Relaxed surfaces of NdBaV2O6 (P4/mmm)

Miller indices refer to the conventional cell with roughly a = 3.9 Å, c = 7.6 Å. A slab's termination, or an adsorbate's site, needn't be the most stable one. Unless it was free, the lattice is the bulk crystal's, which may come from another functional.

A (101) slab (6 Ba, 6 Nd, 36 O and 12 V atoms), relaxed in r2SCAN with the first 24 atoms held:
60
Lattice="7.9503 0 0 0 8.6042 0 0 0 26.1943" pbc="T T F"
O 1.988 2.628 11.365
O 5.963 2.628 11.365
Ba 0 6.93 11.365
Ba 3.975 6.93 11.365
V 1.988 0.931 12.222
V 5.963 0.931 12.222
O 0 1.067 12.154
O 3.975 1.067 12.154
O 1.988 5.098 12.291
O 5.963 5.098 12.291
Nd 0 3.504 13.097
Nd 3.975 3.504 13.097
O 1.988 7.806 13.097
O 5.963 7.806 13.097
O 1.988 1.91 13.903
O 5.963 1.91 13.903
O 0 5.94 14.041
O 3.975 5.94 14.041
V 1.988 6.076 13.972
V 5.963 6.076 13.972
Ba 0 0.078 14.83
Ba 3.975 0.078 14.83
O 1.988 4.38 14.83
O 5.963 4.38 14.83
O 5.626 7.256 7.193
Ba 4.247 5.081 7.818
O 3.212 0.122 8.115
O 0.112 8.353 8.488
V 6.329 7.665 8.638
V 1.925 7.895 8.796
O 5.825 3.232 8.875
O 2.104 3.253 8.884
O 2.16 6.189 9.318
O 5.91 6.145 9.587
Nd 3.955 1.885 9.8
Nd 7.89 1.963 9.812
O 5.873 0.245 10.067
O 1.916 0.169 10.402
V 1.996 4.318 10.378
V 5.987 4.33 10.461
O 0.021 4.238 10.574
O 3.969 4.268 10.574
O 7.944 2.739 15.62
O 3.996 2.769 15.621
V 2.012 2.678 15.733
V 5.971 2.69 15.816
O 5.891 6.839 15.792
O 1.898 6.762 16.127
Nd 3.915 5.045 16.382
Nd 7.93 5.123 16.394
O 1.935 0.863 16.607
O 6.135 0.819 16.876
O 1.85 3.775 17.319
O 6.08 3.754 17.31
V 5.9 7.717 17.398
V 2.354 7.947 17.556
O 4.087 7.259 17.707
O 7.186 6.886 18.079
Ba 0.272 1.926 18.376
O 1.651 8.356 19.001

A (101) slab (6 Ba, 6 Nd, 36 O and 12 V atoms), relaxed in r2SCAN with the first 20 atoms held:
60
Lattice="7.9503 0 0 0 8.6042 0 0 0 25.4053" pbc="T T F"
O 1.988 2.628 11.365
O 5.963 2.628 11.365
Ba 0 6.93 11.365
Ba 3.975 6.93 11.365
V 1.988 0.931 12.222
V 5.963 0.931 12.222
O 0 1.067 12.154
O 3.975 1.067 12.154
O 1.988 5.098 12.291
O 5.963 5.098 12.291
Nd 0 3.504 13.097
Nd 3.975 3.504 13.097
O 1.988 7.806 13.097
O 5.963 7.806 13.097
O 1.988 1.91 13.903
O 5.963 1.91 13.903
O 0 5.94 14.041
O 3.975 5.94 14.041
V 1.988 6.076 13.972
V 5.963 6.076 13.972
O 1.988 7.009 7.11
O 5.963 7.009 7.11
Ba 0 5.242 7.883
Ba 3.975 5.242 7.883
V 1.988 7.718 8.648
V 5.963 7.718 8.649
O 1.988 3.344 8.809
O 5.963 3.345 8.809
O 0 8.038 8.762
O 3.975 8.038 8.762
O 1.988 6.122 9.605
O 5.963 6.122 9.605
Nd 0 1.783 9.859
Nd 3.975 1.783 9.859
O 1.988 0.332 10.225
O 5.963 0.332 10.225
O 0 4.229 10.533
O 3.975 4.229 10.533
V 1.988 4.298 10.482
V 5.963 4.298 10.482
O 1.988 4.339 14.735
O 5.963 4.339 14.735
Ba 0 0.168 14.875
Ba 3.975 0.168 14.875
O 0 2.83 15.587
O 3.975 2.83 15.587
V 1.988 2.758 15.886
V 5.963 2.758 15.886
O 1.988 6.715 15.882
O 5.963 6.715 15.882
Nd 0 5.225 16.339
Nd 3.975 5.225 16.339
O 1.988 0.968 16.654
O 5.963 0.968 16.654
O 1.988 3.874 17.203
O 5.963 3.874 17.203
V 1.988 7.939 17.375
V 5.963 7.939 17.375
O 0 7.455 17.556
O 3.975 7.455 17.556

A (001) slab (4 Ba, 4 Nd, 24 O and 8 V atoms), relaxed in r2SCAN with the first 16 atoms held:
40
Lattice="3.8825 0 0 0 7.9503 0 0 0 31.1569" pbc="T T F"
O 1.941 0 13.488
O 0 1.988 13.525
O 1.941 3.975 13.488
O 0 5.963 13.525
V 1.941 1.988 13.64
V 1.941 5.963 13.64
Ba 0 0 15.578
O 1.941 1.988 15.578
Ba 0 3.975 15.578
O 1.941 5.963 15.578
V 1.941 1.988 17.517
V 1.941 5.963 17.517
O 0 1.988 17.631
O 0 5.963 17.631
O 1.941 0 17.669
O 1.941 3.975 17.669
Ba 0 4.004 7.662
O 1.941 5.599 7.964
O 1.941 2.46 8.316
V 1.941 5.969 9.675
V 1.941 1.721 9.858
O 0 5.476 9.959
O 0 1.833 10.156
O 1.941 7.87 10.177
O 1.941 2.451 11.584
O 1.941 5.894 11.731
Nd 0 7.706 11.722
Nd 0 3.904 11.859
Nd 0 7.882 19.298
O 1.941 1.918 19.427
Nd 0 3.729 19.436
O 1.941 6.431 19.576
O 1.941 3.894 20.979
O 0 5.804 21.003
O 0 1.501 21.2
V 1.941 5.696 21.299
V 1.941 1.994 21.484
O 1.941 6.434 22.841
O 1.941 1.624 23.196
Ba 0 0.027 23.497

A (201) slab (12 Ba, 12 Nd, 72 O and 24 V atoms, net moment 0.5 μB), relaxed in r2SCAN with the first 44 atoms held:
120
Lattice="7.9503 0 0 0 15.8401 0 0 0 27.0922" pbc="T T F"
O 1.988 5.15 11.664
O 5.963 5.15 11.664
Ba 0 13.07 11.664
Ba 3.975 13.07 11.664
V 1.988 3.27 12.139
V 5.963 3.27 12.139
O 0 3.123 12.176
O 3.975 3.123 12.176
O 1.988 11.079 12.167
O 5.963 11.079 12.167
O 1.988 1.427 12.605
O 5.963 1.427 12.605
Nd 0 9.347 12.605
Nd 3.975 9.347 12.605
O 1.988 7.616 13.043
O 5.963 7.616 13.043
O 0 15.572 13.034
O 3.975 15.572 13.034
V 1.988 15.425 13.071
V 5.963 15.425 13.071
Ba 0 5.625 13.546
Ba 3.975 5.625 13.546
O 1.988 13.545 13.546
O 5.963 13.545 13.546
O 1.988 3.635 14.049
O 5.963 3.635 14.049
V 1.988 11.666 14.021
V 5.963 11.666 14.021
O 0 11.518 14.059
O 3.975 11.518 14.059
Nd 0 1.903 14.487
Nd 3.975 1.903 14.487
O 1.988 9.823 14.487
O 5.963 9.823 14.487
O 1.988 0.171 14.925
O 5.963 0.171 14.925
O 0 8.128 14.916
O 3.975 8.128 14.916
V 1.988 7.98 14.953
V 5.963 7.98 14.953
O 1.988 6.101 15.428
O 5.963 6.101 15.428
Ba 0 14.021 15.428
Ba 3.975 14.021 15.428
O 5.48 3.289 7.619
O 2.383 3.425 7.661
Ba 3.954 11.905 7.904
O 2.351 0.396 8.433
V 1.805 2.065 8.42
O 2.085 9.863 8.417
O 5.878 9.879 8.435
V 6.146 2.103 8.546
O 5.506 0.511 8.619
O 7.916 2.112 8.551
Nd 0.011 8.574 9.07
O 4.063 14.178 9.12
Nd 3.976 8.496 9.195
V 1.929 14.475 9.24
O 1.938 6.77 9.282
O 6.023 6.765 9.265
O 7.922 14.814 9.334
V 5.951 14.495 9.365
Ba 3.964 4.718 9.482
Ba 0.029 4.843 9.647
O 1.866 12.606 9.607
O 6.101 12.53 9.692
V 1.966 10.769 10.148
V 5.991 10.778 10.149
O 2.095 2.481 10.206
O 5.846 2.65 10.202
O 3.997 10.748 10.186
O 7.935 10.438 10.367
O 2.2 8.925 10.846
O 5.775 8.932 10.84
Nd 3.945 0.919 10.892
Nd 0.075 0.877 10.951
O 3.973 7.042 11.134
O 0.01 7.297 11.129
O 5.89 15.102 11.107
O 2.063 15.157 11.061
V 2.01 7.025 11.193
V 5.951 7.018 11.184
V 1.969 4.233 15.913
V 5.971 4.278 15.919
O 3.966 3.971 15.955
O 0.014 4.217 15.958
O 1.927 12.02 15.968
O 6.024 11.958 16.017
O 1.782 2.322 16.234
Nd 4.018 10.349 16.172
Nd 7.946 10.316 16.227
O 6.134 2.357 16.259
O 3.956 0.821 16.728
O 1.821 8.65 16.848
O 0.013 0.519 16.893
V 5.94 0.495 16.931
O 6.113 8.736 16.856
V 2.017 0.482 16.951
O 2.119 14.574 17.4
Ba 3.97 6.456 17.519
O 5.842 14.483 17.478
Ba 7.945 6.555 17.641
O 3.955 12.298 17.748
V 1.961 12.581 17.72
O 2.052 4.475 17.785
V 5.886 12.617 17.822
Nd 7.941 2.761 17.897
O 5.898 4.478 17.869
O 0.081 12.924 17.942
Nd 4.033 2.7 18.017
O 3.979 9.125 18.383
O 1.549 10.781 18.468
O 1.896 1.389 18.648
V 2.157 9.133 18.596
V 5.8 9.187 18.639
O 6.322 10.877 18.614
O 6.063 1.372 18.668
Ba 7.924 15.175 19.177
O 1.627 7.776 19.414
O 6.352 7.832 19.432

A (110) slab (8 Ba, 8 Nd, 48 O and 16 V atoms), relaxed in r2SCAN with the first 32 atoms held:
80
Lattice="7.6785 0 0 0 11.1131 0 0 0 26.91" pbc="T T F"
O 0 0.066 12.066
V 1.901 0.066 12.066
O 3.839 0.066 12.066
V 5.778 0.066 12.066
Nd 0 2.844 12.066
Ba 3.839 2.844 12.066
O 0 5.622 12.066
V 1.901 5.622 12.066
O 3.839 5.622 12.066
V 5.778 5.622 12.066
Nd 0 8.4 12.066
Ba 3.839 8.4 12.066
O 1.749 1.487 13.455
O 5.93 1.487 13.455
O 1.786 4.266 13.455
O 5.892 4.266 13.455
O 1.749 7.044 13.455
O 5.93 7.044 13.455
O 1.786 9.822 13.455
O 5.892 9.822 13.455
Nd 0 0.131 14.844
Ba 3.839 0.131 14.844
O 0 2.909 14.844
V 1.901 2.909 14.844
O 3.839 2.909 14.844
V 5.778 2.909 14.844
Nd 0 5.688 14.844
Ba 3.839 5.688 14.844
O 0 8.466 14.844
V 1.901 8.466 14.844
O 3.839 8.466 14.844
V 5.778 8.466 14.844
O 1.682 4.478 8.201
O 5.996 4.478 8.201
O 1.682 10.034 8.201
O 5.996 10.034 8.201
Ba 3.839 0.169 9.064
O 0 2.472 9.066
Ba 3.839 5.725 9.064
O 0 8.028 9.066
O 3.839 2.896 9.186
V 1.88 3.059 9.2
V 5.798 3.059 9.2
O 3.839 8.452 9.186
V 1.88 8.615 9.2
V 5.798 8.615 9.2
Nd 0 0.092 9.515
Nd 0 5.648 9.515
O 1.847 1.347 10.59
O 5.832 1.347 10.59
O 1.847 6.904 10.59
O 5.832 6.904 10.59
O 1.649 4.079 10.776
O 6.03 4.079 10.776
O 1.649 9.635 10.776
O 6.03 9.635 10.776
O 1.641 1.4 16.131
O 6.037 1.4 16.131
O 1.641 6.957 16.131
O 6.037 6.957 16.131
O 1.837 4.231 16.32
O 5.842 4.231 16.32
O 1.837 9.788 16.32
O 5.842 9.788 16.32
Nd 0 2.985 17.398
Nd 0 8.542 17.398
O 3.839 0.218 17.726
V 1.88 0.385 17.708
V 5.799 0.385 17.708
O 3.839 5.775 17.726
V 1.88 5.942 17.709
V 5.799 5.942 17.709
Ba 3.839 3.056 17.852
O 0 5.356 17.868
Ba 3.839 8.612 17.852
O 0 10.912 17.868
O 1.686 1.808 18.705
O 5.993 1.808 18.705
O 1.686 7.364 18.705
O 5.993 7.364 18.705
